Relaxed structures from a DFT study of Sn(tBu)(NMe2)3 adsorbed on hydroxylated α-Al2O3(0001), with 15.3 bridging OH per nm²

They can include metastable forms and reference structures, such as a clean host or a free molecule. Learned potentials proposed many of the starting structures, and made any amorphous part.

A slab (Al49C10H48N3O84Sn), relaxed in r2SCAN+rVV10 with the first 35 atoms held:
195
Lattice="12.5758 0 0 -6.2879 10.891 0 0 0 31" pbc="T T F"
Al 0.001 0 5
Al 8.085 1.556 5
Al 3.594 3.112 5
Al -0.897 4.668 5
Al 7.187 6.224 5
Al 2.696 7.78 5
Al -1.796 9.335 5
O 11.002 0.59 5.137
O 1.299 1.069 5.137
O 3.871 1.453 5.137
O 6.511 2.146 5.137
O 9.383 2.625 5.137
O -0.621 3.009 5.137
O 2.019 3.702 5.137
O 4.892 4.181 5.137
O 7.464 4.565 5.137
O -2.472 5.258 5.137
O 0.401 5.737 5.137
O 2.972 6.121 5.137
O 5.612 6.814 5.137
O -4.091 7.293 5.137
O -1.519 7.677 5.137
O 1.121 8.369 5.137
O 3.994 8.848 5.137
O 6.565 9.233 5.137
O -3.37 9.925 5.137
O -0.498 10.404 5.137
O 2.074 10.789 5.137
Al 5.391 1.038 6.002
Al 0.899 2.594 6.002
Al 8.984 4.149 6.002
Al 4.492 5.705 6.002
Al 0.001 7.261 6.002
Al -4.49 8.817 6.002
Al 3.594 10.373 6.002
Al 2.696 0.519 6.281
Al 10.78 2.075 6.281
Al 6.289 3.631 6.281
Al 1.797 5.187 6.281
Al -2.694 6.742 6.281
Al 5.39 8.299 6.281
Al 0.899 9.854 6.281
O 4.276 0.066 7.281
O 6.789 0.559 7.278
O 9.598 0.933 7.28
O -0.217 1.622 7.28
O 2.297 2.115 7.278
O 5.106 2.489 7.279
O 7.868 3.177 7.281
O 10.382 3.671 7.279
O 0.614 4.045 7.28
O 3.377 4.733 7.281
O 5.89 5.226 7.278
O 8.699 5.6 7.28
O -1.115 6.289 7.282
O 1.398 6.782 7.278
O 4.208 7.156 7.278
O 6.97 7.844 7.28
O -3.092 8.338 7.278
O -0.284 8.712 7.279
O 2.478 9.401 7.279
O 4.992 9.895 7.277
O -4.774 10.268 7.278
Al 0.001 -0.001 8.149
Al 2.696 7.778 8.149
Al 8.086 1.555 8.152
Al 3.594 3.11 8.151
Al -0.898 4.666 8.153
Al 7.187 6.222 8.151
Al -1.795 9.334 8.151
Al 5.388 1.038 8.611
Al 0.895 2.595 8.612
Al 8.98 4.15 8.613
Al 4.488 5.705 8.611
Al -0.003 7.261 8.612
Al -4.493 8.817 8.61
Al 3.59 10.375 8.611
O 8.359 0.121 9.464
O 11.184 0.477 9.471
O 1.11 0.965 9.463
O 3.869 1.677 9.463
O 6.693 2.034 9.469
O 9.196 2.521 9.467
O -0.623 3.231 9.466
O 2.203 3.59 9.468
O 4.705 4.077 9.468
O 7.461 4.788 9.465
O -2.289 5.145 9.47
O 0.213 5.631 9.468
O 2.968 6.343 9.461
O 5.796 6.7 9.466
O 8.299 7.188 9.467
O -1.521 7.9 9.465
O 1.303 8.258 9.467
O 3.805 8.745 9.461
O 6.562 9.455 9.46
O -3.185 9.813 9.465
O -0.684 10.3 9.468
Al 2.696 0.519 10.38
Al 10.779 2.073 10.39
Al 6.288 3.629 10.39
Al 1.797 5.185 10.389
Al -2.693 6.741 10.389
Al 5.388 8.296 10.379
Al 0.899 9.853 10.389
Al 12.556 0.019 10.72
Al 8.061 1.576 10.722
Al 3.571 3.132 10.724
Al -0.92 4.687 10.725
Al 7.165 6.242 10.722
Al 2.671 7.798 10.718
Al -1.818 9.356 10.723
O 6.939 0.443 11.613
O 9.602 1.102 11.57
O -0.422 1.537 11.634
O 2.441 1.999 11.603
O 5.111 2.655 11.57
O 7.66 3.098 11.629
O -2.044 3.554 11.613
O 0.621 4.211 11.57
O 3.17 4.653 11.63
O 6.039 5.114 11.614
O 8.705 5.768 11.57
O -1.322 6.209 11.63
O 1.549 6.667 11.611
O 4.214 7.325 11.556
O 6.769 7.77 11.624
O -2.945 8.224 11.611
H 7.526 8.381 11.625
O -0.278 8.879 11.57
O 2.273 9.32 11.626
O 5.145 9.775 11.609
H 3.025 9.937 11.646
O -4.763 10.432 11.552
O -2.222 10.877 11.631
H 4.818 0.602 11.655
H 0.332 2.151 11.654
H 8.413 3.713 11.652
H 3.923 5.268 11.653
H -0.569 6.824 11.653
H 7.337 0.162 12.441
H 2.819 1.713 12.438
H -1.655 3.272 12.444
H 6.43 4.83 12.444
H 1.945 6.385 12.439
H -2.555 7.939 12.441
H 5.539 9.465 12.428
H 9.748 1.38 12.475
H 5.278 2.913 12.476
H 0.79 4.468 12.476
H 8.872 6.021 12.477
H 4.371 7.58 12.464
H -0.108 9.136 12.476
H -4.569 10.667 12.458
H 5.625 7.065 13.877
H -4.854 9.043 13.916
H 11.017 0.238 14.033
H 0.521 0.661 13.988
H 3.311 10.072 14.024
H -3.312 9.865 14.188
H 2.065 1.302 14.563
H 4.187 7.865 14.587
C 3.846 10.842 14.606
H 9.469 0.831 14.651
C -4.176 9.409 14.693
C 4.982 7.133 14.772
C 1.128 0.822 14.883
H 4.497 6.152 14.892
H -3.812 8.536 15.241
H 7.5 6.464 15.379
H 0.597 1.541 15.511
C -4.826 10.426 15.633
N 4.19 10.42 15.946
N 5.719 7.492 15.964
C 6.8 6.568 16.228
H 2.471 9.182 16.235
H 3.368 0.198 16.377
H 6.405 5.564 16.44
Sn 5.934 9.475 16.431
C 3.021 10.018 16.701
C -3.875 10.734 16.786
H 2.318 10.859 16.789
H 7.375 6.884 17.102
H 2.027 0.627 17.44
H -3.671 9.857 17.403
H 3.302 9.714 17.711
N 6.002 9.388 18.459
H 0.103 0.557 18.63
H 5.334 7.404 18.555
C 5.398 8.292 19.185
C 5.975 10.623 19.211
H 11.242 0.025 19.51
H 4.379 8.527 19.538
H 5.995 8.043 20.074
H -6.007 10.534 20.132
